Relaxed structures: P63/mmc Zr(0001) on P63/mmc MoS2(0001)

7 cells of Zr(0001) on 7 of MoS2(0001), with [5-1-40] along [5-4-10]; the film is strained by −1.9% and −1.9% in the plane and +1.3% along its normal. The learned potential PET-MAD placed the film on the substrate, for up to three pairs of terminations. DFT then relaxed up to 6 Å on each side of the interface, with the rest of the substrate held and the rest of the film rigid, and the same atoms of each slab alone.

The interface (Mo28S56Zr35), relaxed in r2SCAN+rVV10:
119
Lattice="-1.5874 8.2483 0 -6.3495 -5.4989 0 0 0 48" pbc="T T F"
S -6.351 -1.832 6.99
S -3.176 -1.832 6.99
S -4.763 0.918 6.99
S -1.589 0.918 6.99
S -6.351 3.667 6.99
S -3.176 3.667 6.99
S -1.589 6.417 6.99
Mo -6.352 -3.666 8.546
Mo -4.764 -0.916 8.546
Mo -1.59 -0.916 8.546
Mo -6.352 1.833 8.546
Mo -3.177 1.833 8.546
Mo -4.764 4.583 8.546
Mo -1.59 4.583 8.546
S -6.352 -1.831 10.101
S -3.177 -1.831 10.101
S -4.764 0.918 10.101
S -1.589 0.918 10.101
S -6.352 3.668 10.101
S -3.177 3.668 10.101
S -1.589 6.417 10.101
S -6.349 -3.666 13.151
S -4.762 -0.916 13.151
S -1.587 -0.916 13.151
S -6.349 1.833 13.151
S -3.175 1.833 13.151
S -4.762 4.582 13.151
S -1.587 4.582 13.151
Mo -6.349 -1.833 14.707
Mo -3.175 -1.833 14.707
Mo -4.762 0.916 14.707
Mo -1.587 0.916 14.707
Mo -6.349 3.666 14.707
Mo -3.175 3.666 14.707
Mo -1.587 6.415 14.707
S -6.349 -3.666 16.262
S -4.762 -0.916 16.262
S -1.587 -0.916 16.262
S -6.349 1.833 16.262
S -3.175 1.833 16.262
S -4.762 4.582 16.262
S -1.587 4.582 16.262
S -6.349 -1.833 19.352
S -3.175 -1.833 19.352
S -4.762 0.916 19.352
S -1.587 0.916 19.352
S -6.349 3.666 19.352
S -3.175 3.666 19.352
S -1.587 6.415 19.352
Mo -6.349 -3.666 20.908
Mo -4.762 -0.916 20.908
Mo -1.587 -0.916 20.908
Mo -6.349 1.833 20.908
Mo -3.175 1.833 20.908
Mo -4.762 4.582 20.908
Mo -1.587 4.582 20.908
S -6.349 -1.833 22.464
S -3.175 -1.833 22.464
S -4.762 0.916 22.464
S -1.587 0.916 22.464
S -6.349 3.666 22.464
S -3.175 3.666 22.464
S -1.587 6.415 22.464
S -1.593 4.555 25.425
S -6.382 -3.704 25.517
S -4.742 -0.952 25.51
S -1.598 -0.887 25.507
S -6.314 1.798 25.519
S -3.216 1.796 25.514
S -4.765 4.607 25.515
Mo -6.38 -1.82 27.007
Mo -3.14 3.647 27.006
Mo -6.347 3.658 27.03
Mo -1.618 6.351 26.989
Mo -3.145 -1.793 27.082
Mo -4.74 0.824 27.089
Mo -1.657 0.924 27.081
S -6.386 1.78 28.61
S -4.732 4.565 28.634
S -1.596 4.566 28.589
S -6.366 -3.667 28.664
S -4.751 -1.101 28.805
S -1.483 -0.851 28.757
S -3.326 1.897 28.802
Zr -4.93 0.582 30.666
Zr -2.673 -1.717 30.791
Zr -1.879 1.328 30.776
Zr -5.576 -2.705 30.906
Zr -7.457 2.179 30.9
Zr -4.361 3.551 30.967
Zr -1.575 4.65 31.191
Zr -4.357 -1.347 33.396
Zr -1.325 -0.304 33.42
Zr -3.759 1.716 33.399
Zr -6.34 3.717 33.364
Zr -6.666 0.605 33.51
Zr -0.924 2.815 33.539
Zr -3.447 4.947 33.576
Zr -5.412 -2.84 36.109
Zr -2.464 -1.662 36.109
Zr -4.958 0.302 36.109
Zr -2.01 1.48 36.109
Zr -7.453 2.266 36.109
Zr -4.505 3.444 36.109
Zr -1.557 4.622 36.109
Zr -4.281 -1.402 38.734
Zr -1.333 -0.224 38.734
Zr -6.775 0.562 38.734
Zr -3.827 1.74 38.734
Zr -0.879 2.919 38.734
Zr -6.322 3.704 38.734
Zr -3.374 4.882 38.734
Zr -5.415 -2.848 41.19
Zr -2.467 -1.669 41.19
Zr -4.962 0.295 41.19
Zr -2.014 1.473 41.19
Zr -7.456 2.258 41.19
Zr -4.508 3.437 41.19
Zr -1.56 4.615 41.19

The strained slab of P63/mmc Zr(0001) alone (Zr35), relaxed in r2SCAN+rVV10:
35
Lattice="-1.5874 8.2483 0 -6.3495 -5.4989 0 0 0 24" pbc="T T F"
Zr -5.425 -2.86 6.89
Zr -2.479 -1.68 6.891
Zr -4.974 0.282 6.891
Zr -2.028 1.46 6.891
Zr -7.47 2.247 6.89
Zr -4.521 3.422 6.889
Zr -1.572 4.604 6.889
Zr -4.328 -1.401 9.34
Zr -1.381 -0.222 9.34
Zr -6.824 0.563 9.34
Zr -3.875 1.741 9.34
Zr -0.926 2.92 9.339
Zr -6.369 3.704 9.339
Zr -3.421 4.882 9.339
Zr -5.436 -2.862 12.003
Zr -2.488 -1.683 12.003
Zr -4.983 0.28 12.003
Zr -2.035 1.459 12.003
Zr -7.477 2.244 12.003
Zr -4.529 3.423 12.003
Zr -1.581 4.601 12.003
Zr -4.305 -1.424 14.627
Zr -1.357 -0.245 14.627
Zr -6.8 0.54 14.627
Zr -3.852 1.719 14.627
Zr -0.904 2.897 14.627
Zr -6.346 3.683 14.627
Zr -3.398 4.861 14.627
Zr -5.44 -2.869 17.083
Zr -2.492 -1.691 17.083
Zr -4.986 0.273 17.083
Zr -2.038 1.451 17.083
Zr -7.481 2.237 17.083
Zr -4.533 3.415 17.083
Zr -1.585 4.593 17.083
